Relaxed structures from a DFT study of the gas-phase reaction HfCl4 + SiH3NHSiH3 → Hf(N(SiH3)2)Cl3 + HCl; second reactant: a molecular model of an imide bridge, surface modeled: silicon nitride

They can include metastable forms and fragments. Learned potentials proposed many of the starting structures.

A free molecule (3 Cl, 6 H, 1 Hf, 1 N and 2 Si atoms, singlet), relaxed in ωB97X-D3(BJ):
13
pbc="F F F"
Hf 1.3 -0.686 1.002
Cl 1.881 1.04 2.453
Cl 3.166 -1.18 -0.323
Cl 0.482 -2.474 2.275
Si -0.641 -1.039 -1.173
H -0.38 -0.714 -2.594
H 0.29 -2.152 -0.758
H -2.036 -1.503 -0.991
N -0.159 0.188 -0.07
Si -0.825 1.788 0.032
H -1.42 2.015 1.371
H -1.885 1.916 -1.005
H 0.228 2.801 -0.218

The reactants' complex (4 Cl, 7 H, 1 Hf, 1 N and 2 Si atoms, singlet), relaxed in ωB97X-D3(BJ):
15
pbc="F F F"
Hf 1.088 1.075 -1.286
Cl 1.562 2.605 0.45
Cl -1.065 0.762 -2.201
Cl 2.566 -0.741 -1.423
Cl 1.945 2.367 -3.04
Si -1.437 0.606 1.03
H -2.504 -0.193 0.394
H -1.517 0.489 2.507
H -1.494 2.024 0.628
N 0.125 -0.123 0.538
H 0.811 0.073 1.267
Si 0.015 -1.895 0.31
H 1.295 -2.493 0.74
H -1.08 -2.385 1.186
H -0.311 -2.173 -1.101
